Relaxed structures: Ima2 Ca2Ga2O5(110) on R-3m RbLaO2(10-14)

2 cells of Ca2Ga2O5(110) on 3 of RbLaO2(10-14), with [1-1-1] along [3-2-1-1]; the film is strained by +4.8% and −0.5% in the plane and −1.5% along its normal. The learned potential PET-MAD placed the film on the substrate, for up to three pairs of terminations. DFT then relaxed up to 6 Å on each side of the interface, with the rest of the substrate held and the rest of the film rigid, and the same atoms of each slab alone.

The interface (32 Ca, 32 Ga, 21 La, 122 O and 21 Rb atoms), relaxed in r2SCAN+rVV10:
228
Lattice="3.7224 7.7844 0 -7.4447 7.7844 0 0 0 51.2" pbc="T T F"
Rb -3.719 4.903 6.553
Rb 0.004 4.903 6.553
Rb -3.719 12.687 6.553
O -5.585 7.276 6.755
O -1.862 7.276 6.755
O 1.86 7.276 6.755
La -0.002 0.943 6.871
La -3.724 8.727 6.871
La -0.002 8.727 6.871
O -1.861 2.611 7.053
O -5.584 10.395 7.053
O -1.861 10.395 7.053
O 0.003 1.218 9.195
O -3.72 9.002 9.195
O 0.003 9.002 9.195
La -1.864 2.841 9.422
La -5.586 10.625 9.422
La -1.864 10.625 9.422
Rb -5.58 6.656 9.49
Rb -1.858 6.656 9.49
Rb 1.865 6.656 9.49
O -3.722 4.396 9.7
O 0 4.396 9.7
O -3.722 12.181 9.7
O -1.861 2.97 11.913
O -5.583 10.754 11.913
O -1.861 10.754 11.913
Rb 0 0.664 12.151
La -3.722 4.557 12.151
La 0 4.557 12.151
Rb -3.722 8.449 12.151
Rb 0 8.449 12.151
La -3.722 12.341 12.151
O -5.583 6.144 12.389
O -1.861 6.144 12.389
O 1.861 6.144 12.389
O -3.722 4.75 14.601
O 0 4.75 14.601
O -3.722 12.534 14.601
Rb -1.861 2.445 14.838
La -5.583 6.337 14.838
La -1.861 6.337 14.838
La 1.861 6.337 14.838
Rb -5.583 10.229 14.838
Rb -1.861 10.229 14.838
O 0 0.139 15.076
O -3.722 7.923 15.076
O 0 7.924 15.076
O -5.583 6.53 17.288
O -1.861 6.53 17.288
O 1.861 6.53 17.288
La 0 0.332 17.526
Rb -3.722 4.224 17.526
Rb 0 4.224 17.526
La -3.722 8.117 17.526
La 0 8.117 17.526
Rb -3.722 12.009 17.526
O -5.583 9.703 17.764
O -1.861 9.703 17.764
O 1.861 9.703 17.764
O -0.025 0.572 19.903
O -3.779 8.281 20.004
O 0.037 8.288 19.975
La -1.887 2.048 20.222
Rb -5.531 5.871 20.155
Rb -1.837 5.981 20.161
La -1.883 9.846 20.249
La -5.519 9.978 20.19
Rb 1.89 6.031 20.35
O 0.013 11.406 20.453
O -3.688 11.478 20.511
O -0.028 3.693 20.589
Rb -6.883 7.792 22.443
O -1.923 10.016 22.599
O -5.561 10.213 22.574
O -1.825 5.303 22.778
La -0.056 3.87 22.886
La -0.013 11.642 22.901
O -1.81 2.273 22.96
O 2.089 5.797 23.197
Rb -3.577 7.614 23.172
La -3.661 11.45 23.19
O -1.892 13.152 23.2
Rb -0.248 7.695 23.308
Ga 2.693 6.628 24.691
O 0.076 0.368 24.999
O -3.556 4.218 25.27
Ca 1.676 9.594 25.278
Ca -1.817 13.183 25.467
O -2.601 11.008 25.582
O 1.401 7.242 25.813
O -0.436 9.207 25.842
O -4.137 13.138 25.835
O -1.371 6.602 25.901
O -5.421 10.597 25.853
Ga -6.058 8.895 26.083
Ga -2.247 5.05 26.168
O -4.677 7.599 26.241
O -0.955 3.634 26.308
Ca -2.613 8.83 26.32
Ca 0.928 4.902 26.503
Ga -3.941 11.448 26.779
Ga -0.101 7.704 26.878
Ca -0.609 10.832 27.536
O 0.489 1.26 27.73
Ca 3.101 6.925 27.72
O -3.21 5.28 27.779
Ga -4.528 6.625 27.95
Ga -0.819 2.626 27.956
O 1.353 9.497 28.027
O -2.328 13.436 27.984
O -3.184 10.306 28.144
O 0.568 6.449 28.207
O -4.994 12.255 28.227
O -1.313 8.335 28.27
O -0.231 3.867 29.148
Ca -1.614 6.066 29.205
O -4.028 7.827 29.197
Ca -5.355 9.936 29.192
Ga 1.297 5.244 29.591
Ga -2.453 9.139 29.56
Ca -3.092 12.177 29.831
O 2.641 6.853 29.937
Ca 0.559 8.313 29.891
O -1.066 10.767 29.89
O 0.136 5.992 30.919
O -1.732 7.916 30.892
O -3.586 9.884 30.919
O -5.454 11.808 30.892
O -2.699 5.207 31.03
O -6.421 9.099 31.03
Ga 0.088 11.409 31.183
Ga -3.634 15.301 31.183
Ca -0.417 3.424 31.437
Ca -4.139 7.316 31.437
O 1.301 9.958 31.461
O -2.421 13.85 31.461
Ga -1.282 6.451 32.123
Ga -5.004 10.343 32.123
Ca 1.666 5.517 32.797
O 2.796 7.637 32.775
Ca -2.057 9.409 32.797
O -0.926 11.529 32.775
Ga 1.419 8.925 33.05
Ga -2.303 12.817 33.05
O -0.1 7.897 33.206
O -3.822 11.789 33.206
O -0.821 4.969 33.295
O -4.544 8.862 33.295
O 1.031 3.005 33.352
O -2.691 6.897 33.352
O -1.716 2.363 34.287
Ca -3.048 4.571 34.257
O -5.438 6.255 34.287
Ca -6.771 8.463 34.257
Ga -0.134 3.762 34.677
Ga -3.856 7.654 34.677
O 1.214 5.383 35.057
Ca -0.85 6.763 35.117
O -2.508 9.275 35.057
Ca -4.572 10.655 35.117
O 0.567 2.535 36.016
O -1.287 4.503 36.043
O -3.155 6.428 36.016
O -5.01 8.396 36.043
O 3.323 7.611 36.154
O -0.4 11.503 36.154
Ga 2.388 6.028 36.306
Ga -1.335 9.92 36.306
Ca -1.84 1.936 36.561
Ca -5.562 5.828 36.561
O -0.122 8.47 36.584
O -3.844 12.362 36.584
Ga -2.705 4.963 37.246
Ga -6.428 8.855 37.246
Ca 0.242 4.029 37.92
O 1.373 6.149 37.898
Ca -3.48 7.921 37.92
O -2.349 10.041 37.898
Ga -0.004 7.436 38.174
Ga -3.727 11.329 38.174
O -1.523 6.409 38.33
O -5.246 10.301 38.33
O -2.244 3.481 38.418
O -5.967 7.373 38.418
O -0.392 1.517 38.476
O -4.114 5.409 38.476
Ca 2.973 6.975 39.381
O 0.583 8.659 39.411
Ca -0.749 10.867 39.381
O -3.139 12.552 39.411
Ga -1.522 2.338 39.819
Ga -5.279 6.17 39.803
O -0.142 3.853 40.14
Ca -2.248 5.318 40.235
Ca -6.038 9.204 40.245
O -3.991 7.687 40.266
O -0.831 1.094 41.109
O -2.664 3.194 41.093
O -1.991 9.991 41.076
O -4.68 4.931 41.219
O -6.493 6.88 41.15
O 1.838 6.043 41.325
Ga -2.773 8.421 41.421
Ga 0.939 4.468 41.465
Ca -3.183 11.984 41.503
Ca 0.556 8.174 41.651
O -1.539 7.02 41.776
O -5.217 10.86 41.76
Ga 3.456 7.459 42.459
Ga -0.203 11.441 42.507
O -0.154 4.54 43.023
Ca -4.928 6.61 42.953
Ca -1.203 2.325 43.121
O -3.624 8.615 43.15
Ga -1.505 5.863 43.322
O -6.49 8.721 43.342
Ga -5.072 9.832 43.333
O 0.265 9.863 43.324
O -3.162 5.139 43.445
O 2.014 7.863 43.479
O -1.915 11.273 43.737
O -3.466 13.666 43.662
Ca 1.338 5.971 44.24
Ca -1.494 9.008 44.22
Ga -3.338 12.055 44.391
O -0.719 6.906 44.568
O -4.86 11.159 44.659

The strained slab of Ima2 Ca2Ga2O5(110) alone (32 Ca, 32 Ga and 80 O atoms), relaxed in r2SCAN+rVV10:
144
Lattice="3.7224 7.7844 0 -7.4447 7.7844 0 0 0 33.6" pbc="T T F"
O -3.356 13.691 6.533
O -3.117 4.47 7.045
O -0.002 1.186 7.218
Ca -2.161 2.418 7.235
Ga 3.2 7.231 7.154
Ca -1.497 13.027 7.424
O -0.148 9.296 8.237
O 1.812 7.022 8.299
O -5.251 10.824 8.306
Ga -2.192 5.204 8.403
O -1.119 6.658 8.385
Ga -5.987 9.156 8.392
O -2.267 11.215 8.407
O -4.708 7.758 8.549
Ca -2.418 8.819 8.547
O -1.073 3.684 8.803
Ca 0.878 4.939 8.811
Ga 0.193 7.827 9.297
Ga -3.803 11.458 9.331
O -3.354 5.337 9.877
O 0.56 1.323 10.048
Ca -0.536 10.814 10.043
Ga -4.642 6.723 10.181
Ga -0.829 2.59 10.313
Ca 3.072 7.085 10.303
O -2.465 13.602 10.39
O -4.929 12.445 10.504
O 0.551 6.477 10.631
O -1.271 8.452 10.602
O 1.45 9.302 10.56
O -3.323 10.255 10.656
O -0.169 3.81 11.527
Ca -1.724 6.124 11.489
O -3.945 7.695 11.562
Ca -5.407 9.963 11.601
Ga -2.499 9.093 11.921
Ga 1.265 5.241 11.961
O -1.08 10.843 12.279
Ca -3.096 12.204 12.258
O 2.585 6.829 12.427
Ca 0.515 8.251 12.383
O 0.132 5.991 13.308
O -1.736 7.915 13.282
O -3.59 9.883 13.308
O -5.458 11.807 13.282
O -2.703 5.206 13.419
O -6.425 9.098 13.419
Ga 0.085 11.408 13.572
Ga -3.638 15.3 13.572
Ca -0.421 3.424 13.826
Ca -4.143 7.316 13.826
O 1.297 9.958 13.85
O -2.425 13.85 13.85
Ga -1.286 6.451 14.512
Ga -5.008 10.343 14.512
Ca 1.661 5.517 15.186
O 2.792 7.636 15.164
Ca -2.061 9.409 15.186
O -0.93 11.528 15.164
Ga 1.415 8.924 15.44
Ga -2.307 12.816 15.44
O -0.104 7.896 15.595
O -3.826 11.789 15.595
O 1.027 3.004 15.741
O -0.825 4.969 15.684
O -2.695 6.896 15.741
O -4.548 8.861 15.684
Ca -3.052 4.57 16.646
Ca -6.775 8.462 16.646
O -1.72 2.363 16.676
O -5.442 6.255 16.676
Ga -0.138 3.761 17.066
Ga -3.86 7.653 17.066
O 1.21 5.382 17.447
O -2.512 9.274 17.447
Ca -0.854 6.763 17.506
Ca -4.576 10.655 17.506
O 0.563 2.535 18.405
O -1.291 4.503 18.432
O -3.159 6.427 18.405
O -5.014 8.395 18.432
O 3.319 7.61 18.543
O -0.404 11.502 18.543
Ga 2.384 6.028 18.696
Ga -1.339 9.92 18.696
Ca -1.844 1.935 18.95
Ca -5.566 5.827 18.95
O -0.126 8.469 18.974
O -3.848 12.361 18.974
Ga -2.709 4.962 19.636
Ga -6.432 8.854 19.636
Ca 0.238 4.028 20.31
O 1.369 6.148 20.288
Ca -3.484 7.92 20.31
O -2.353 10.04 20.288
Ga -0.008 7.436 20.563
Ga -3.731 11.328 20.563
O -1.527 6.408 20.719
O -5.25 10.3 20.719
O -2.248 3.481 20.807
O -5.971 7.373 20.807
O -0.396 1.516 20.865
O -4.119 5.408 20.865
Ca 2.969 6.974 21.77
O 0.579 8.659 21.8
Ca -0.753 10.866 21.77
O -3.143 12.551 21.8
Ga -1.526 2.338 22.208
Ga -5.283 6.169 22.192
O -0.146 3.852 22.529
Ca -2.252 5.318 22.624
Ca -6.042 9.203 22.635
O -3.995 7.686 22.655
O -0.835 1.094 23.498
O -2.668 3.193 23.482
O -6.497 6.88 23.54
O -1.995 9.99 23.465
O -4.684 4.93 23.608
O 1.834 6.043 23.714
Ga -2.777 8.421 23.81
Ga 0.935 4.468 23.854
Ca -3.187 11.984 23.892
Ca 0.552 8.174 24.041
O -5.221 10.86 24.149
O -1.543 7.019 24.166
Ga 3.452 7.458 24.849
Ga -0.207 11.44 24.896
Ca -4.932 6.609 25.342
O -0.158 4.54 25.412
Ca -1.207 2.324 25.511
O -3.628 8.614 25.539
Ga -1.509 5.863 25.712
O -6.494 8.72 25.731
Ga -5.076 9.832 25.723
O 0.261 9.862 25.713
O -3.166 5.138 25.834
O 2.01 7.863 25.868
O -1.919 11.272 26.126
O -3.47 13.666 26.052
Ca 1.334 5.97 26.629
Ca -1.498 9.007 26.61
Ga -3.342 12.055 26.78
O -0.723 6.906 26.957
O -4.864 11.159 27.049
